Relaxed structures: I4/mmm ZrAl3(101) on Imma Zn2SnO4(010) [spinel (110)]

3 cells of ZrAl3(101) on 2 of Zn2SnO4(010), with [13-1] along [10-1]; the film is strained by −0.1% and −1.8% in the plane and +0.7% along its normal. The learned potential PET-MAD placed the film on the substrate, for up to three pairs of terminations. DFT then relaxed up to 6 Å on each side of the interface, with the rest of the substrate held and the rest of the film rigid, and the same atoms of each slab alone.

The interface (54 Al, 128 O, 32 Sn, 64 Zn and 18 Zr atoms), relaxed in r2SCAN+rVV10:
296
Lattice="5.9844 8.6596 0 -5.9844 8.6596 0 0 0 50.4" pbc="T T F"
O -1.537 4.571 7.381
O 1.538 4.571 7.383
O -4.531 8.418 7.381
O -1.456 8.416 7.383
O 1.453 8.418 7.381
O 4.529 8.416 7.383
O -1.537 13.231 7.381
O 1.538 13.231 7.383
Zn -4.488 6.496 7.62
Zn -1.495 6.494 7.618
Zn 1.496 6.496 7.62
Zn -1.495 15.153 7.618
Zn 0.001 3.574 7.813
Zn -2.993 9.413 7.812
Zn 2.992 9.413 7.812
Zn 0.001 12.234 7.813
Sn 0 0.033 8.773
Sn 0 8.693 8.773
Sn -2.99 12.953 8.773
Sn 2.994 12.953 8.773
O -2.991 6.356 8.931
O 2.993 6.356 8.931
O 0.001 6.633 8.932
O 0.001 15.292 8.932
O -0.001 2.065 8.959
O -0.001 10.725 8.959
O -2.993 10.922 8.959
O 2.991 10.922 8.959
O -1.6 4.269 10.421
O 1.601 4.268 10.419
O -4.593 8.72 10.42
O -1.391 8.72 10.419
O 1.391 8.72 10.42
O 4.593 8.72 10.419
O -1.6 12.928 10.421
O 1.6 12.928 10.419
Zn -1.496 2.165 10.473
Zn 1.496 2.165 10.473
Zn 0 5.482 10.507
Zn -2.992 7.506 10.506
Zn 2.993 7.506 10.506
Zn -1.496 10.824 10.473
Zn 1.496 10.824 10.473
Zn 0 14.142 10.507
O -0.002 2.042 11.899
O -0.002 10.702 11.899
O -2.993 10.947 11.9
O 2.991 10.947 11.9
Sn 0 0 11.979
Sn -2.992 4.33 11.979
Sn 2.992 4.33 11.979
Sn 0 8.66 11.979
O -2.992 6.368 12.085
O 2.992 6.368 12.085
O 0 6.622 12.085
O 0 15.281 12.085
Zn 0 3.108 13.538
O -1.593 4.335 13.538
O 1.593 4.335 13.538
Zn -4.488 6.495 13.538
Zn -1.496 6.495 13.538
Zn 1.496 6.495 13.538
Zn 4.488 6.495 13.538
O -4.585 8.654 13.538
O -1.399 8.654 13.538
O 1.399 8.654 13.538
O 4.585 8.654 13.538
Zn -2.992 9.882 13.538
Zn 2.992 9.882 13.538
Zn 0 11.768 13.538
O -1.593 12.995 13.538
O 1.593 12.995 13.538
O -2.992 6.368 14.991
O 2.992 6.368 14.991
O 0 6.622 14.991
O 0 15.281 14.991
Sn 0 0 15.097
Sn -2.992 4.33 15.097
Sn 2.992 4.33 15.097
Sn 0 8.66 15.097
O 0 2.038 15.202
O 0 10.698 15.202
O -2.992 10.951 15.202
O 2.992 10.951 15.202
Zn -1.496 2.165 16.656
Zn 1.496 2.165 16.656
O -1.593 4.324 16.656
O 1.593 4.324 16.656
Zn 0 5.552 16.656
Zn -2.992 7.438 16.656
Zn 2.992 7.438 16.656
O -4.585 8.665 16.656
O -1.399 8.665 16.656
O 1.399 8.665 16.656
O 4.585 8.665 16.656
Zn -1.496 10.825 16.656
Zn 1.496 10.825 16.656
O -1.593 12.984 16.656
O 1.593 12.984 16.656
Zn 0 14.211 16.656
O 0 2.038 18.109
O 0 10.698 18.109
O -2.992 10.951 18.109
O 2.992 10.951 18.109
Sn 0 0 18.215
Sn -2.992 4.33 18.215
Sn 2.992 4.33 18.215
Sn 0 8.66 18.215
O -2.992 6.368 18.32
O 2.992 6.368 18.32
O 0 6.622 18.32
O 0 15.281 18.32
Zn 0 3.108 19.774
O -1.593 4.335 19.774
O 1.593 4.335 19.774
Zn -4.488 6.495 19.774
Zn -1.496 6.495 19.774
Zn 1.496 6.495 19.774
Zn 4.488 6.495 19.774
O -4.585 8.654 19.774
O -1.399 8.654 19.774
O 1.399 8.654 19.774
O 4.585 8.654 19.774
Zn -2.992 9.882 19.774
Zn 2.992 9.882 19.774
Zn 0 11.768 19.774
O -1.593 12.995 19.774
O 1.593 12.995 19.774
O -2.992 6.368 21.227
O 2.992 6.368 21.227
O 0 6.622 21.227
O 0 15.281 21.227
Sn 0 0 21.333
Sn -2.992 4.33 21.333
Sn 2.992 4.33 21.333
Sn 0 8.66 21.333
O 0 2.038 21.438
O 0 10.698 21.438
O -2.992 10.951 21.438
O 2.992 10.951 21.438
Zn -1.496 2.165 22.892
Zn 1.496 2.165 22.892
O -1.593 4.324 22.892
O 1.593 4.324 22.892
Zn 0 5.552 22.892
Zn -2.992 7.438 22.892
Zn 2.992 7.438 22.892
O -4.585 8.665 22.892
O -1.399 8.665 22.892
O 1.399 8.665 22.892
O 4.585 8.665 22.892
Zn -1.496 10.825 22.892
Zn 1.496 10.825 22.892
O -1.593 12.984 22.892
O 1.593 12.984 22.892
Zn 0 14.211 22.892
O 0 2.038 24.345
O 0 10.698 24.345
O -2.992 10.951 24.345
O 2.992 10.951 24.345
Sn 0 0 24.451
Sn -2.992 4.33 24.451
Sn 2.992 4.33 24.451
Sn 0 8.66 24.451
O -2.992 6.368 24.556
O 2.992 6.368 24.556
O 0 6.622 24.556
O 0 15.281 24.556
Zn -0.012 3.153 25.94
Zn -1.452 15.134 25.939
O 1.586 4.334 25.989
O -1.603 4.355 26.012
Zn -4.475 6.523 25.998
Zn -1.483 6.476 26.013
Zn 1.465 6.51 25.963
O -1.408 8.625 26.033
O 1.349 8.641 26.049
O -4.599 8.678 26.039
O 4.585 8.665 25.998
Zn 2.967 9.848 25.985
Zn -2.986 9.868 25.989
Zn 0.004 11.788 25.971
O -1.595 12.985 26.007
O 1.598 13.001 26.013
O 3.016 6.387 27.246
O 0.034 15.343 27.45
O -3.001 6.356 27.457
O -0.013 6.556 27.527
O 0.007 2.092 27.589
Sn 2.946 4.402 27.568
Sn 5.945 8.699 27.617
O 0.069 10.662 27.628
Sn 2.993 12.985 27.582
Sn -0.095 8.587 27.659
O -2.867 10.981 27.655
O 3.032 10.957 27.661
Zn 3.073 7.695 28.608
Zn 1.524 2.246 28.863
Zn -1.317 11.152 28.905
Zn -3.168 7.47 29.015
O 1.402 8.701 29.046
O 4.486 8.899 29.025
Zn 1.587 10.712 28.986
Zn -1.346 2.25 29.078
O 1.583 4.157 29.081
O -4.576 8.886 29.136
O 1.589 13.019 29.103
O -1.61 13.106 29.06
Zn 0.002 14.285 29.11
O -1.675 4.25 29.205
Zn 0.037 5.41 29.196
O -1.504 8.499 29.173
O 2.304 6.434 29.916
O -0.451 10.557 30.538
O 0.12 2.019 30.727
Sn -3.205 4.759 30.786
Sn 3.159 4.842 30.875
O -3.565 6.805 30.882
Al -1.399 9.063 30.865
Al -4.729 9.235 30.945
O 2.251 10.724 30.898
Sn 1.25 7.775 30.994
O -3.025 9.91 31.023
O -0.259 6.114 31.069
Sn -0.79 15.934 31.087
O 0.694 13.002 31.626
Al 0.677 11.187 31.777
Al 3.321 9.672 31.916
Al -2.594 11.195 32.295
Al -0.32 2.577 32.388
Zr -0.473 6.778 33.01
Al -0.489 13.31 32.973
Zr -4.377 6.853 33.055
Al 1.58 4.611 33.199
Al -2.338 4.497 33.254
Zr 3.46 6.915 33.381
Al -2.423 8.77 33.798
Al 5.619 8.777 33.784
Al 1.457 8.905 33.877
Zr -4.419 10.721 34.445
Zr 3.64 10.668 34.43
Zr -0.529 10.759 34.395
Al -2.439 12.921 34.919
Al 1.53 12.876 34.878
Al -0.382 4.211 34.955
Al -0.406 14.943 35.247
Al -2.446 6.344 35.253
Al 1.5 6.35 35.322
Al -4.425 8.284 35.748
Al -0.484 8.324 35.748
Al 3.558 8.323 35.816
Al -0.415 1.693 36.345
Al -2.444 10.403 36.343
Al 1.538 10.405 36.299
Al -2.449 3.822 36.812
Al 1.569 3.828 36.845
Al -0.442 12.486 36.825
Zr -0.457 5.976 37.335
Zr 3.547 5.975 37.332
Zr 1.559 14.621 37.329
Al -2.438 7.898 37.789
Al 1.551 7.898 37.789
Al -0.443 16.558 37.789
Zr -4.434 9.834 38.225
Zr -0.444 9.834 38.225
Zr 3.545 9.834 38.225
Al -0.445 3.371 38.75
Al -2.44 12.031 38.75
Al 1.55 12.031 38.75
Al -2.439 5.422 39.309
Al 1.551 5.422 39.309
Al -0.444 14.081 39.309
Al -4.435 7.428 39.784
Al -0.445 7.428 39.784
Al 3.545 7.428 39.784
Al -0.445 0.775 40.173
Al -2.44 9.435 40.173
Al 1.55 9.435 40.173
Al 1.548 2.893 40.573
Al -0.447 11.553 40.573
Al 3.543 11.553 40.573
Zr -0.444 5.043 41.298
Zr -2.439 13.703 41.298
Zr 1.55 13.703 41.298
Al -2.44 7.023 41.873
Al 1.549 7.023 41.873
Al -0.446 15.682 41.873
Zr -4.436 8.995 42.099
Zr -0.446 8.995 42.099
Zr 3.544 8.995 42.099
Al -0.446 2.29 42.474
Al -2.441 10.95 42.474
Al 1.549 10.95 42.474
Al -2.442 3.789 43.072
Al 1.547 3.789 43.072
Al -0.447 12.448 43.072

The strained slab of I4/mmm ZrAl3(101) alone (54 Al and 18 Zr atoms), relaxed in r2SCAN+rVV10:
72
Lattice="5.9844 8.6596 0 -5.9844 8.6596 0 0 0 25.6" pbc="T T F"
Al -4.445 9.524 7.177
Al -0.452 9.524 7.176
Al 3.538 9.523 7.177
Al -0.453 2.776 7.758
Al -2.448 11.435 7.757
Al 1.542 11.435 7.757
Al -2.448 4.649 8.278
Al 1.542 4.648 8.278
Al -0.453 13.308 8.278
Zr -4.442 6.844 8.612
Zr -0.453 6.844 8.612
Zr 3.537 6.844 8.612
Al -2.448 8.826 9.059
Al 1.542 8.825 9.06
Al 5.531 8.825 9.062
Zr -4.442 10.754 9.776
Zr -0.453 10.754 9.776
Zr 3.537 10.754 9.776
Al -0.453 4.238 10.197
Al -2.448 12.898 10.197
Al 1.542 12.898 10.197
Al -2.448 6.266 10.605
Al 1.542 6.266 10.604
Al -0.453 14.925 10.605
Al -4.442 8.315 11.102
Al -0.453 8.315 11.102
Al 3.537 8.315 11.102
Al -0.453 1.724 11.674
Al -2.448 10.383 11.674
Al 1.542 10.383 11.674
Al -2.448 3.82 12.17
Al 1.542 3.82 12.17
Al -0.453 12.479 12.17
Zr -0.453 5.961 12.676
Zr 3.537 5.961 12.676
Zr 1.542 14.62 12.676
Al -2.447 7.885 13.133
Al 1.543 7.885 13.133
Al -0.452 16.544 13.133
Zr -4.443 9.821 13.569
Zr -0.453 9.821 13.569
Zr 3.537 9.821 13.569
Al -0.453 3.357 14.094
Al -2.448 12.017 14.094
Al 1.541 12.017 14.094
Al -2.447 5.408 14.653
Al 1.542 5.408 14.653
Al -0.452 14.068 14.653
Al -4.443 7.414 15.128
Al -0.454 7.414 15.128
Al 3.536 7.414 15.128
Al -0.454 0.762 15.517
Al -2.449 9.421 15.517
Al 1.541 9.421 15.517
Al 1.539 2.88 15.917
Al -0.455 11.539 15.917
Al 3.534 11.539 15.917
Zr -0.453 5.029 16.642
Zr -2.448 13.689 16.642
Zr 1.542 13.689 16.642
Al -2.449 7.009 17.217
Al 1.541 7.009 17.217
Al -0.454 15.668 17.217
Zr -4.444 8.981 17.443
Zr -0.455 8.981 17.443
Zr 3.535 8.981 17.443
Al -0.454 2.276 17.817
Al -2.449 10.936 17.817
Al 1.54 10.936 17.817
Al -2.451 3.775 18.416
Al 1.539 3.775 18.416
Al -0.456 12.435 18.416

The interface (54 Al, 128 O, 32 Sn, 64 Zn and 18 Zr atoms), relaxed in r2SCAN+rVV10:
296
Lattice="5.9844 8.6596 0 -5.9844 8.6596 0 0 0 50.4" pbc="T T F"
O -1.537 4.571 7.253
O 1.538 4.571 7.255
O -4.531 8.418 7.253
O -1.456 8.416 7.255
O 1.453 8.418 7.253
O 4.529 8.416 7.255
O -1.537 13.231 7.253
O 1.538 13.231 7.255
Zn -4.488 6.496 7.492
Zn -1.495 6.494 7.49
Zn 1.496 6.496 7.492
Zn -1.495 15.153 7.49
Zn 0.001 3.574 7.685
Zn -2.993 9.413 7.684
Zn 2.992 9.413 7.684
Zn 0.001 12.234 7.685
Sn 0 0.033 8.645
Sn 0 8.693 8.645
Sn -2.99 12.953 8.645
Sn 2.994 12.953 8.645
O -0.001 2.065 8.83
O -2.991 6.356 8.803
O 2.993 6.356 8.803
O 0.001 6.633 8.804
O -0.001 10.725 8.83
O -2.993 10.922 8.831
O 2.991 10.922 8.831
O 0.001 15.292 8.804
Zn -1.496 2.165 10.345
Zn 1.496 2.165 10.345
O -1.6 4.269 10.292
O 1.601 4.268 10.291
O -4.593 8.72 10.292
O -1.391 8.72 10.291
O 1.391 8.72 10.292
O 4.593 8.72 10.291
Zn -1.496 10.824 10.345
Zn 1.496 10.824 10.345
O -1.6 12.928 10.292
O 1.6 12.928 10.291
Zn 0 5.482 10.379
Zn -2.992 7.506 10.378
Zn 2.993 7.506 10.378
Zn 0 14.142 10.379
O -0.002 2.042 11.771
O -0.002 10.702 11.771
O -2.993 10.947 11.772
O 2.991 10.947 11.772
Sn 0 0 11.851
Sn -2.992 4.33 11.851
Sn 2.992 4.33 11.851
Sn 0 8.66 11.851
O -2.992 6.368 11.956
O 2.992 6.368 11.956
O 0 6.622 11.956
O 0 15.281 11.956
Zn 0 3.108 13.41
O -1.593 4.335 13.41
O 1.593 4.335 13.41
Zn -4.488 6.495 13.41
Zn -1.496 6.495 13.41
Zn 1.496 6.495 13.41
Zn 4.488 6.495 13.41
O -4.585 8.654 13.41
O -1.399 8.654 13.41
O 1.399 8.654 13.41
O 4.585 8.654 13.41
Zn -2.992 9.882 13.41
Zn 2.992 9.882 13.41
Zn 0 11.768 13.41
O -1.593 12.995 13.41
O 1.593 12.995 13.41
O -2.992 6.368 14.863
O 2.992 6.368 14.863
O 0 6.622 14.863
O 0 15.281 14.863
Sn 0 0 14.969
Sn -2.992 4.33 14.969
Sn 2.992 4.33 14.969
Sn 0 8.66 14.969
O 0 2.038 15.074
O 0 10.698 15.074
O -2.992 10.951 15.074
O 2.992 10.951 15.074
Zn -1.496 2.165 16.528
Zn 1.496 2.165 16.528
O -1.593 4.324 16.528
O 1.593 4.324 16.528
Zn 0 5.552 16.528
Zn -2.992 7.438 16.528
Zn 2.992 7.438 16.528
O -4.585 8.665 16.528
O -1.399 8.665 16.528
O 1.399 8.665 16.528
O 4.585 8.665 16.528
Zn -1.496 10.825 16.528
Zn 1.496 10.825 16.528
O -1.593 12.984 16.528
O 1.593 12.984 16.528
Zn 0 14.211 16.528
O 0 2.038 17.981
O 0 10.698 17.981
O -2.992 10.951 17.981
O 2.992 10.951 17.981
Sn 0 0 18.087
Sn -2.992 4.33 18.087
Sn 2.992 4.33 18.087
Sn 0 8.66 18.087
O -2.992 6.368 18.192
O 2.992 6.368 18.192
O 0 6.622 18.192
O 0 15.281 18.192
Zn 0 3.108 19.646
O -1.593 4.335 19.646
O 1.593 4.335 19.646
Zn -4.488 6.495 19.646
Zn -1.496 6.495 19.646
Zn 1.496 6.495 19.646
Zn 4.488 6.495 19.646
O -4.585 8.654 19.646
O -1.399 8.654 19.646
O 1.399 8.654 19.646
O 4.585 8.654 19.646
Zn -2.992 9.882 19.646
Zn 2.992 9.882 19.646
Zn 0 11.768 19.646
O -1.593 12.995 19.646
O 1.593 12.995 19.646
O -2.992 6.368 21.099
O 2.992 6.368 21.099
O 0 6.622 21.099
O 0 15.281 21.099
Sn 0 0 21.205
Sn -2.992 4.33 21.205
Sn 2.992 4.33 21.205
Sn 0 8.66 21.205
O 0 2.038 21.31
O 0 10.698 21.31
O -2.992 10.951 21.31
O 2.992 10.951 21.31
Zn -1.496 2.165 22.764
Zn 1.496 2.165 22.764
O -1.593 4.324 22.764
O 1.593 4.324 22.764
Zn 0 5.552 22.764
Zn -2.992 7.438 22.764
Zn 2.992 7.438 22.764
O -4.585 8.665 22.764
O -1.399 8.665 22.764
O 1.399 8.665 22.764
O 4.585 8.665 22.764
Zn -1.496 10.825 22.764
Zn 1.496 10.825 22.764
O -1.593 12.984 22.764
O 1.593 12.984 22.764
Zn 0 14.211 22.764
O 0 2.038 24.217
O 0 10.698 24.217
O -2.992 10.951 24.217
O 2.992 10.951 24.217
Sn 0 0 24.323
Sn -2.992 4.33 24.323
Sn 2.992 4.33 24.323
Sn 0 8.66 24.323
O -2.992 6.368 24.428
O 2.992 6.368 24.428
O 0 6.622 24.428
O 0 15.281 24.428
Zn -0.023 3.152 25.816
Zn -1.53 6.495 25.841
Zn 1.512 6.553 25.82
O -1.429 8.667 25.844
O -1.536 13.01 25.838
Zn -1.476 15.182 25.828
O -1.632 4.329 25.91
O 1.618 4.33 25.887
Zn -4.488 6.496 25.878
O -4.61 8.639 25.925
O 4.596 8.644 25.878
O 1.352 8.707 25.921
Zn -3.008 9.865 25.865
Zn 2.986 9.861 25.866
Zn 0.023 11.719 25.901
O 1.581 12.988 25.883
O 3.017 6.374 27.223
O -0.004 6.672 27.153
O -3.023 6.324 27.331
Sn -2.886 13.008 27.387
O 0.006 15.278 27.38
O 0.009 2.068 27.465
Sn -0.128 8.693 27.496
Sn 5.958 8.656 27.517
O -2.897 10.984 27.514
Sn 2.911 12.948 27.511
O -0.036 10.744 27.634
O 2.983 10.894 27.557
Zn 0.036 5.269 28.411
Zn 2.989 7.712 28.605
Zn 1.513 2.326 28.694
Zn 0.076 13.891 28.703
Zn -2.992 7.591 28.806
Zn -1.442 2.143 28.919
O -1.568 4.172 28.909
O 1.651 4.314 28.883
O -1.532 8.786 28.912
O 4.5 8.813 28.895
Zn 1.521 10.745 28.95
O 1.285 8.684 29.015
O -4.589 8.827 29.015
O 1.547 12.786 29.02
O -1.637 13.042 29.034
Zn -1.572 10.731 29.182
O -0.481 6.343 29.934
O 2.517 6.756 30.277
O -0.044 2.147 30.513
O -3.332 6.538 30.464
Sn 2.901 4.837 30.551
O -3.367 10.555 30.615
Al -4.785 9.48 30.691
Sn -1.779 5.092 30.849
Sn 0.724 7.667 30.815
O 2.219 10.613 30.889
O -0.674 10.864 31.09
Sn 5.055 8.016 31.589
O 0.283 13.712 31.619
Zr 1.04 11.83 32.045
Zr -4.286 6.573 32.166
Al 2.974 9.598 32.164
Al -0.808 9.515 32.289
Zr -0.718 2.757 32.356
Zr -2.834 11.478 32.435
Al 1.126 4.822 33.016
Al -0.953 13.73 32.965
Al -2.733 4.731 33.333
Zr 3.032 6.939 33.436
Zr -0.741 6.882 33.455
Al -2.851 8.941 33.954
Al 1.15 9.102 34.103
Al 5.082 9.04 34.161
Al 1.177 2.292 34.405
Al 3.096 11.017 34.438
Al -0.746 11.229 34.424
Al -0.743 4.434 34.933
Al -2.872 13.155 34.901
Al 1.1 13.224 34.853
Al -2.933 6.577 35.338
Al -0.787 15.186 35.336
Al 1.148 6.548 35.461
Al -0.871 8.571 35.909
Al -4.839 8.542 35.971
Al 3.123 8.564 35.961
Zr -2.829 10.75 36.415
Zr -0.841 2.085 36.46
Zr 1.141 10.76 36.52
Al 3.13 12.708 36.819
Al 1.158 4.016 36.932
Al -0.842 12.705 36.887
Zr -0.868 5.954 37.343
Zr 3.147 5.953 37.352
Zr 1.143 14.615 37.383
Al -2.844 8.122 37.893
Al 1.145 8.122 37.893
Al 5.135 8.122 37.893
Al -4.84 10.139 38.359
Al -0.85 10.139 38.359
Al 3.139 10.139 38.359
Al -0.853 3.58 38.885
Al -2.848 12.239 38.885
Al 1.142 12.239 38.885
Al -2.847 5.643 39.398
Al 1.142 5.643 39.398
Al -0.853 14.302 39.398
Al -4.842 7.667 39.852
Al -0.852 7.667 39.852
Al 3.137 7.667 39.852
Zr -2.846 9.825 40.306
Zr 1.144 9.825 40.306
Zr 5.133 9.825 40.306
Al 1.142 3.082 40.844
Al -0.853 11.742 40.844
Al 3.137 11.742 40.844
Zr -0.852 5.048 41.342
Zr 3.138 5.048 41.342
Zr 1.143 13.708 41.342
Al -2.847 7.252 41.748
Al 1.142 7.252 41.748
Al -0.852 15.911 41.748
Al -4.844 9.21 42.304
Al -0.855 9.21 42.304
Al 3.135 9.21 42.304
Al -0.851 2.505 42.889
Al -2.846 11.165 42.889
Al 1.144 11.165 42.889
Al -2.846 4.29 43.285
Al 1.143 4.29 43.285
Al -0.851 12.95 43.285

The strained slab of I4/mmm ZrAl3(101) alone (54 Al and 18 Zr atoms), relaxed in r2SCAN+rVV10:
72
Lattice="5.9844 8.6596 0 -5.9844 8.6596 0 0 0 25.6" pbc="T T F"
Al -4.839 9.524 7.275
Al -0.849 9.524 7.275
Al 3.14 9.524 7.275
Zr -0.849 2.931 7.564
Zr -2.844 11.591 7.564
Zr 1.145 11.591 7.564
Al -2.844 4.906 7.935
Al 1.145 4.907 7.935
Al -0.849 13.566 7.935
Zr -0.849 6.862 8.439
Zr 3.14 6.862 8.438
Zr 1.146 15.522 8.438
Al -2.844 9.04 9.042
Al 1.146 9.04 9.042
Al 5.135 9.04 9.042
Al 1.145 2.449 9.493
Al -0.849 11.109 9.493
Al 3.14 11.109 9.493
Al -0.85 4.503 9.922
Al -2.844 13.163 9.922
Al 1.145 13.163 9.922
Al -2.844 6.58 10.424
Al 1.145 6.58 10.424
Al -0.849 15.24 10.424
Al -4.839 8.593 10.934
Al -0.849 8.593 10.934
Al 3.141 8.593 10.934
Zr -0.849 2.127 11.501
Zr -2.844 10.786 11.501
Zr 1.146 10.786 11.501
Al 1.145 4.058 11.951
Al -0.85 12.717 11.951
Al 3.14 12.717 11.951
Zr -0.85 5.992 12.363
Zr 3.14 5.992 12.363
Zr 1.145 14.651 12.363
Al -2.842 8.151 12.916
Al 1.147 8.151 12.916
Al 5.137 8.151 12.916
Al -4.838 10.168 13.382
Al -0.848 10.168 13.382
Al 3.141 10.168 13.382
Al -0.851 3.608 13.909
Al -2.846 12.268 13.909
Al 1.144 12.268 13.909
Al -2.846 5.671 14.422
Al 1.144 5.671 14.422
Al -0.851 14.331 14.422
Al -4.84 7.696 14.876
Al -0.851 7.696 14.876
Al 3.139 7.696 14.876
Zr -2.844 9.854 15.33
Zr 1.146 9.854 15.33
Zr 5.135 9.854 15.33
Al 1.144 3.111 15.867
Al -0.851 11.771 15.867
Al 3.139 11.771 15.867
Zr -0.85 5.077 16.366
Zr 3.14 5.077 16.366
Zr 1.145 13.737 16.366
Al -2.845 7.281 16.772
Al 1.144 7.281 16.772
Al -0.851 15.94 16.772
Al -4.842 9.239 17.328
Al -0.853 9.239 17.328
Al 3.137 9.239 17.328
Al -0.85 2.534 17.912
Al -2.844 11.194 17.912
Al 1.145 11.194 17.912
Al -2.844 4.319 18.308
Al 1.145 4.319 18.308
Al -0.85 12.979 18.308
